Relaxed crystal structures

CaThC3 (Cmcm), relaxed in r2SCAN:
{"group": "Cmcm", "cell": {"a": 5.162, "b": 5.217, "c": 12.948}, "sites": [["Ca", "4a", 0, 0, 0], ["Th", "4c", 0, 0.5114, 0.25], ["C", "4c", 0, 0.9906, 0.25], ["C", "8f", 0, 0.5019, 0.0489]]}

La2C2As (Cmmm), relaxed in r2SCAN:
{"group": "Cmmm", "cell": {"a": 5.924, "b": 6.481, "c": 5.955}, "sites": [["La", "2a", 0, 0, 0], ["La", "2c", 0.5, 0, 0.5], ["C", "4i", 0, 0.4017, 0], ["As", "2d", 0, 0, 0.5]]}

YThC2As (Cmcm), relaxed in r2SCAN:
{"group": "Cmcm", "cell": {"a": 5.565, "b": 5.649, "c": 12.209}, "sites": [["Th", "4a", 0, 0, 0], ["Y", "4c", 0, 0.4479, 0.25], ["As", "4c", 0, 0.9562, 0.25], ["C", "8f", 0, 0.4641, 0.051]]}

ThC2 (I4/mmm), no spin, relaxed in r2SCAN:
{"group": "I4/mmm", "cell": {"a": 3.81, "c": 6.374}, "sites": [["Th", "2a", 0, 0, 0], ["C", "4e", 0, 0, 0.3962]]}

LaYC2As (P4/mmm), relaxed in r2SCAN:
{"group": "P4/mmm", "cell": {"a": 4.043, "c": 6.197}, "sites": [["La", "1a", 0, 0, 0], ["Y", "1d", 0.5, 0.5, 0.5], ["C", "2h", 0.5, 0.5, 0.1032], ["As", "1b", 0, 0, 0.5]]}

LuTh2SiC (Cmcm), relaxed in r2SCAN:
{"group": "Cmcm", "cell": {"a": 3.886, "b": 12.223, "c": 9.528}, "sites": [["Lu", "4c", 0, 0.0626, 0.25], ["Th", "8f", 0, 0.3644, 0.0536], ["Si", "4c", 0, 0.736, 0.25], ["C", "4a", 0, 0, 0]]}

ThZr2CTe (Cmcm), relaxed in r2SCAN:
{"group": "Cmcm", "cell": {"a": 3.659, "b": 11.955, "c": 9.82}, "sites": [["Th", "4c", 0, 0.0549, 0.25], ["Zr", "8f", 0, 0.3785, 0.0456], ["Te", "4c", 0, 0.7698, 0.25], ["C", "4a", 0, 0, 0]]}

Hf3CTe (Cmcm), relaxed in r2SCAN:
{"group": "Cmcm", "cell": {"a": 3.471, "b": 11.883, "c": 8.78}, "sites": [["Hf", "4c", 0, 0.0451, 0.25], ["Hf", "8f", 0, 0.3776, 0.0531], ["Te", "4c", 0, 0.7396, 0.25], ["C", "4a", 0, 0, 0]]}

HfZr2CTe (Cmcm), relaxed in r2SCAN:
{"group": "Cmcm", "cell": {"a": 3.519, "b": 12.082, "c": 8.79}, "sites": [["Hf", "4c", 0, 0.0463, 0.25], ["Zr", "8f", 0, 0.378, 0.0539], ["Te", "4c", 0, 0.7385, 0.25], ["C", "4a", 0, 0, 0]]}

Zr2NbCTe (Cmcm), relaxed in PBEsol:
{"group": "Cmcm", "cell": {"a": 3.387, "b": 12.304, "c": 8.459}, "sites": [["Nb", "4c", 0, 0.0439, 0.25], ["Zr", "8f", 0, 0.3801, 0.0563], ["Te", "4c", 0, 0.7303, 0.25], ["C", "4a", 0, 0, 0]]}

Hf3CBi (Cmcm), relaxed in r2SCAN:
{"group": "Cmcm", "cell": {"a": 3.5, "b": 12.156, "c": 8.844}, "sites": [["Hf", "4c", 0, 0.0435, 0.25], ["Hf", "8f", 0, 0.3826, 0.0505], ["Bi", "4c", 0, 0.7428, 0.25], ["C", "4a", 0, 0, 0]]}

HfZr2CTe (Pnma), relaxed in r2SCAN:
{"group": "Pnma", "cell": {"a": 18.748, "b": 3.46, "c": 6.051}, "sites": [["Hf", "4c", -0.0005, 0.25, 0.2809], ["Zr", "4c", 0.137, 0.25, 0.5607], ["Zr", "4c", 0.3651, 0.25, 0.5827], ["Te", "4c", 0.249, 0.25, 0.2389], ["C", "4c", 0.4311, 0.25, 0.904]]}

HfZr2CTe (Pnma), relaxed in r2SCAN:
{"group": "Pnma", "cell": {"a": 6.786, "b": 8.837, "c": 6.189}, "sites": [["Hf", "4c", 0.4991, 0.25, 0.1027], ["Zr", "8d", 0.3072, 0.0449, 0.6712], ["Te", "4c", 0.1044, 0.25, 0.9567], ["C", "4b", 0, 0, 0.5]]}
